Relaxed structures from a DFT study of the aqueous cleavage of the Si-N bond of SiF2-NH in the ring SiF2NH(SiH2NH)2 (a cluster model of silicon nitride) by HF2⁻; 3 further explicit waters

They can include metastable forms and fragments. Learned potentials proposed many of the starting structures.

The reactants' complex (4 F, 14 H, 3 N, 3 O and 3 Si atoms, charge -1, singlet), relaxed in B3LYP-D4 in a continuum of water:
27
pbc="F F F"
F -1.449 -2.46 0.49
Si -0.8 -1.131 1.132
F 0.626 -1.733 1.623
N -1.644 -0.547 2.468
Si -2.373 1.031 2.629
N -1.501 2.102 1.595
Si -0.744 1.779 0.078
N -0.67 0.05 -0.057
F -0.505 -1.023 -2.714
F 0.907 -2.789 -2.372
O 2.656 -1.972 -0.5
O 1.099 1.161 -3.07
O 2.962 0.712 -1.015
H -1.721 -1.159 3.284
H -3.815 0.958 2.275
H -2.264 1.484 4.035
H -1.386 3.053 1.953
H -1.496 2.283 -1.098
H 0.589 2.436 0.072
H -0.604 -0.307 -1.024
H 0.218 -1.945 -2.547
H 2.157 -2.019 0.331
H 2.026 -2.304 -1.183
H 0.5 0.388 -2.995
H 1.756 1.024 -2.351
H 2.854 -0.249 -0.802
H 2.619 1.179 -0.238

The products' complex (4 F, 14 H, 3 N, 3 O and 3 Si atoms, charge -1, singlet), relaxed in B3LYP-D4 in a continuum of water:
27
pbc="F F F"
F 0.829 -2.909 1.218
Si 0.04 -1.905 0.077
F -0.887 -1.233 1.357
N 1.462 -0.573 0.503
Si 1.076 0.738 1.677
N -0.228 1.723 1.175
Si -1.945 1.584 1.374
N -2.768 0.724 0.111
F 1.085 -2.514 -1.141
F -1.109 -3.117 -0.204
O 2.63 -0.917 -2.818
O 0.652 1.043 -2.46
O -0.649 -0.806 -1.069
H 0.146 0.366 -1.921
H 0.848 0.084 2.977
H 2.29 1.585 1.727
H 0.063 2.56 0.666
H -2.442 2.983 1.378
H -2.22 0.913 2.662
H -3.271 1.273 -0.585
H 2.165 -1.578 -2.268
H 0.881 1.742 -1.829
H 1.778 -0.157 -0.379
H -1.399 -0.288 -0.694
H 2.272 -1.103 0.848
H -3.333 -0.081 0.381
H 2.033 -0.137 -2.763

An intermediate (4 F, 14 H, 3 N, 3 O and 3 Si atoms, charge -1, singlet), relaxed in B3LYP-D4 in a continuum of water:
27
pbc="F F F"
F 2.313 -0.121 0.937
Si 0.725 -0.7 0.631
F 1.361 -1.71 -0.499
N 0.441 -1.178 2.269
Si -1.124 -0.884 2.95
N -1.784 0.577 2.277
Si -1.473 1.315 0.74
N 0.123 0.884 0.165
F -0.857 -1.359 0.196
F 2.197 0.434 -3.393
O -1.49 -1.517 -2.454
O 3.779 1.002 -1.168
O -0.031 0.776 -2.618
H 1.216 -0.994 2.906
H -2.039 -2.036 2.736
H -0.973 -0.713 4.418
H -2.562 0.986 2.8
H -2.488 0.94 -0.276
H -1.521 2.792 0.89
H 0.03 0.887 -1.623
H 0.807 1.625 0.328
H -2.444 -1.392 -2.575
H -1.357 -1.537 -1.482
H 3.236 0.789 -1.953
H 3.289 0.611 -0.419
H -0.581 -0.043 -2.719
H 1.207 0.567 -3.063

An intermediate (4 F, 14 H, 3 N, 3 O and 3 Si atoms, charge -1, singlet), relaxed in B3LYP-D4 in a continuum of water:
27
pbc="F F F"
F 2.185 1.01 -1.256
Si 0.895 -0.087 -1.065
F 1.3 -0.788 -2.573
N 0.433 0.629 0.507
Si -0.254 -0.121 1.874
N 0.88 -1.381 2.27
Si 2.408 -1.364 1.508
N 2.194 -1.387 -0.283
F -0.294 -1.324 -0.868
F -1.306 2.921 -1.196
O -3.018 -0.776 -1.031
O -0.256 0.976 -1.982
O -3.253 1.763 0.154
H 0.691 1.607 0.622
H -0.368 0.903 2.95
H -1.593 -0.742 1.723
H 0.625 -2.18 2.851
H 3.162 -2.579 1.893
H 3.223 -0.158 1.76
H 1.903 -2.319 -0.596
H 3.093 -1.217 -0.749
H -3.128 0.107 -0.614
H -2.058 -0.949 -0.979
H -0.08 1.049 -2.932
H -0.744 1.936 -1.584
H -4.085 2.207 -0.065
H -2.554 2.265 -0.339

An intermediate (4 F, 14 H, 3 N, 3 O and 3 Si atoms, charge -1, singlet), relaxed in B3LYP-D4 in a continuum of water:
27
pbc="F F F"
F -3.074 -0.82 -0.727
Si -1.475 -0.957 -0.176
F -1.045 -1.586 -1.744
N -1.817 -0.301 1.464
Si -1.238 1.114 2.209
N 0.487 0.897 2.193
Si 1.092 -0.657 1.816
N 0.483 -1.194 0.212
F -1.713 -2.56 0.349
F -1.067 0.615 -0.766
O 0.986 2.38 -0.843
O 0.497 -0.655 -3.722
O 2.407 0.17 -1.851
H -2.484 -0.851 2
H -1.542 2.418 1.559
H -1.801 1.184 3.588
H 1.141 1.666 2.334
H 2.57 -0.589 1.742
H 0.688 -1.729 2.75
H 1.033 -0.744 -0.536
H 0.208 1.788 -0.761
H 1.254 2.547 0.073
H 1.792 -0.089 -2.573
H -0.135 -0.951 -3.028
H 0.063 0.095 -4.156
H 0.663 -2.198 0.098
H 2.027 1.007 -1.505
